Relaxed structures: Fm-3m LiBr(100) on Fd-3m Ge(100)

5 cells of LiBr(100) on 5 of Ge(100), with [03-1] along [01-3]; the film is strained by +4.0% and +4.0% in the plane and −2.3% along its normal. The learned potential PET-MAD placed the film on the substrate, for up to three pairs of terminations. DFT then relaxed up to 6 Å on each side of the interface, with the rest of the substrate held and the rest of the film rigid, and the same atoms of each slab alone.

The interface (35 Br, 80 Ge, 10 H and 35 Li atoms), relaxed in r2SCAN+rVV10:
160
Lattice="4.0008 8.0016 0 -8.0016 4.0008 0 0 0 53.76" pbc="T T F"
H -2.807 2.016 6.519
H -1.188 2.007 6.524
H -6.807 6.016 6.519
H -5.189 6.008 6.524
H -2.807 6.016 6.519
H -1.188 6.008 6.524
H 1.194 6.016 6.519
H 2.812 6.008 6.524
H -2.807 10.017 6.519
H -1.188 10.009 6.524
Ge -3.996 2.009 7.464
Ge 0.005 2.009 7.464
Ge -3.996 6.01 7.464
Ge 0.005 6.01 7.464
Ge -3.996 10.011 7.464
Ge 0.003 0.008 8.841
Ge -3.997 4.009 8.841
Ge 0.003 4.009 8.841
Ge -3.997 8.01 8.841
Ge 0.003 8.01 8.841
Ge -5.998 4.005 10.25
Ge -1.997 4.005 10.25
Ge 2.004 4.005 10.25
Ge -1.997 8.006 10.25
Ge 2.004 8.006 10.25
Ge -1.999 2.005 11.671
Ge -6 6.005 11.671
Ge -1.999 6.005 11.671
Ge 2.001 6.005 11.671
Ge -2 10.006 11.671
Ge -4.001 2 13.088
Ge 0 2 13.088
Ge -4.001 6.001 13.088
Ge 0 6.001 13.088
Ge -4.001 10.002 13.088
Ge 0 0 14.502
Ge -4.001 4.001 14.502
Ge 0 4.001 14.502
Ge -4.001 8.002 14.502
Ge 0 8.002 14.502
Ge -6.001 4.001 15.917
Ge -2 4.001 15.917
Ge 2 4.001 15.917
Ge -2 8.002 15.917
Ge 2 8.002 15.917
Ge -2 2 17.331
Ge -6.001 6.001 17.331
Ge -2 6.001 17.331
Ge 2 6.001 17.331
Ge -2 10.002 17.331
Ge -4.001 2 18.746
Ge 0 2 18.746
Ge -4.001 6.001 18.746
Ge 0 6.001 18.746
Ge -4.001 10.002 18.746
Ge 0 0 20.16
Ge -4.001 4.001 20.16
Ge 0 4.001 20.16
Ge -4.001 8.002 20.16
Ge 0 8.002 20.16
Ge -6.001 4.001 21.575
Ge -2 4.001 21.575
Ge 2 4.001 21.575
Ge -2 8.002 21.575
Ge 2 8.002 21.575
Ge -2 2 22.989
Ge -6.001 6.001 22.989
Ge -2 6.001 22.989
Ge 2 6.001 22.989
Ge -2 10.002 22.989
Ge 0.007 2.04 24.398
Ge -4.007 5.909 24.393
Ge 0.004 6.105 24.391
Ge -3.997 9.963 24.397
Ge -0.008 9.996 24.446
Ge -0.02 4.11 25.737
Ge -4.029 7.894 25.767
Ge 3.964 7.997 25.768
Ge -4.001 3.969 25.921
Ge 0.036 8.042 25.929
Ge 1.975 4.114 27.173
Ge -1.916 4.011 27.261
Ge -2.039 7.881 27.281
Ge 2.083 8.033 27.328
Ge -6.065 3.99 27.352
Ge -3.09 9.909 28.224
Ge 1.015 2.1 28.25
Ge -2.666 5.919 28.626
Ge -1.468 2.066 28.724
Ge 2.428 5.985 28.722
Br -6.241 6.353 30.919
Br -0.735 5.815 31.053
Br -2.841 9.093 31.125
Li -3.609 5.926 31.183
Li -1.386 2.712 31.294
Br -3.925 3.308 31.341
Li 1.896 5.594 31.272
Li -6.679 3.711 31.438
Li -0.243 8.561 31.401
Br 2.529 8.096 31.581
Br -1.041 3.007 33.925
Li -3.91 3.38 33.922
Br 2.12 5.212 33.879
Li -0.727 5.755 33.876
Br -3.494 6.184 33.867
Li -3.079 8.924 33.89
Br -6.649 3.782 34.006
Li -6.293 6.57 33.954
Li 2.538 8.231 34.042
Br -0.314 8.5 33.996
Li -1.07 2.941 36.601
Br -3.871 3.341 36.601
Li -6.671 3.741 36.601
Li 2.13 5.342 36.601
Br -0.67 5.742 36.601
Li -3.471 6.142 36.601
Br -6.271 6.542 36.601
Br 2.531 8.142 36.601
Li -0.27 8.542 36.601
Br -3.071 8.943 36.601
Br -1.07 2.941 39.259
Li -3.871 3.341 39.259
Br -6.671 3.741 39.259
Br 2.13 5.342 39.259
Li -0.67 5.742 39.259
Br -3.471 6.142 39.259
Li -6.271 6.542 39.259
Li 2.531 8.142 39.259
Br -0.27 8.542 39.259
Li -3.071 8.943 39.259
Li -1.07 2.941 41.918
Br -3.871 3.341 41.918
Li -6.671 3.741 41.918
Li 2.13 5.342 41.918
Br -0.67 5.742 41.918
Li -3.471 6.142 41.918
Br -6.271 6.542 41.918
Br 2.531 8.142 41.918
Li -0.27 8.542 41.918
Br -3.071 8.943 41.918
Br -1.072 2.938 44.538
Br -6.673 3.738 44.538
Br 2.129 5.338 44.538
Br -3.473 6.138 44.538
Br -0.272 8.539 44.538
Li -3.854 3.352 44.617
Li -0.653 5.752 44.617
Li -6.254 6.553 44.617
Li 2.548 8.153 44.617
Li -3.054 8.953 44.617
Li -1.067 2.947 47.064
Li -6.668 3.747 47.064
Li 2.134 5.347 47.064
Li -3.467 6.147 47.064
Li -0.267 8.548 47.064
Br -3.869 3.34 47.275
Br -0.668 5.74 47.275
Br -6.269 6.54 47.275
Br 2.533 8.14 47.275
Br -3.068 8.941 47.275

The strained slab of Fm-3m LiBr(100) alone (35 Br and 35 Li atoms), relaxed in r2SCAN+rVV10:
70
Lattice="4.0008 8.0016 0 -8.0016 4.0008 0 0 0 30.24" pbc="T T F"
Br -3.861 3.354 7.106
Br -0.644 5.765 7.107
Br -6.243 6.551 7.102
Br 2.57 8.144 7.109
Br -3.053 8.947 7.105
Li -1.267 2.813 7.326
Li -6.764 3.724 7.326
Li 2.003 5.272 7.327
Li -3.592 6.112 7.325
Li -0.429 8.441 7.332
Br -1.05 2.952 9.839
Li -3.874 3.342 9.773
Br -6.65 3.744 9.847
Br 2.151 5.348 9.846
Li -0.672 5.752 9.758
Br -3.456 6.146 9.848
Li -6.273 6.545 9.755
Li 2.534 8.136 9.776
Br -0.251 8.549 9.845
Li -3.082 8.956 9.762
Li -1.06 2.946 12.464
Br -3.861 3.347 12.464
Li -6.661 3.747 12.464
Li 2.14 5.347 12.464
Br -0.66 5.747 12.464
Li -3.461 6.147 12.464
Br -6.261 6.547 12.464
Br 2.541 8.148 12.464
Li -0.26 8.548 12.464
Br -3.061 8.948 12.464
Br -1.06 2.946 15.123
Li -3.861 3.347 15.123
Br -6.661 3.747 15.123
Br 2.14 5.347 15.123
Li -0.66 5.747 15.123
Br -3.461 6.147 15.123
Li -6.261 6.547 15.123
Li 2.541 8.148 15.123
Br -0.26 8.548 15.123
Li -3.061 8.948 15.123
Li -1.06 2.946 17.782
Br -3.861 3.347 17.782
Li -6.661 3.747 17.782
Li 2.14 5.347 17.782
Br -0.66 5.747 17.782
Li -3.461 6.147 17.782
Br -6.261 6.547 17.782
Br 2.541 8.148 17.782
Li -0.26 8.548 17.782
Br -3.061 8.948 17.782
Br -1.062 2.943 20.402
Br -6.663 3.743 20.402
Br 2.139 5.343 20.402
Br -3.462 6.144 20.402
Br -0.262 8.544 20.402
Li -3.844 3.357 20.48
Li -0.643 5.758 20.48
Li -6.244 6.558 20.48
Li 2.558 8.158 20.48
Li -3.043 8.958 20.48
Li -1.057 2.952 22.928
Li -6.658 3.752 22.928
Li 2.144 5.352 22.928
Li -3.457 6.152 22.928
Li -0.257 8.553 22.928
Br -3.858 3.345 23.138
Br -0.658 5.745 23.138
Br -6.259 6.545 23.138
Br 2.543 8.146 23.138
Br -3.058 8.946 23.138
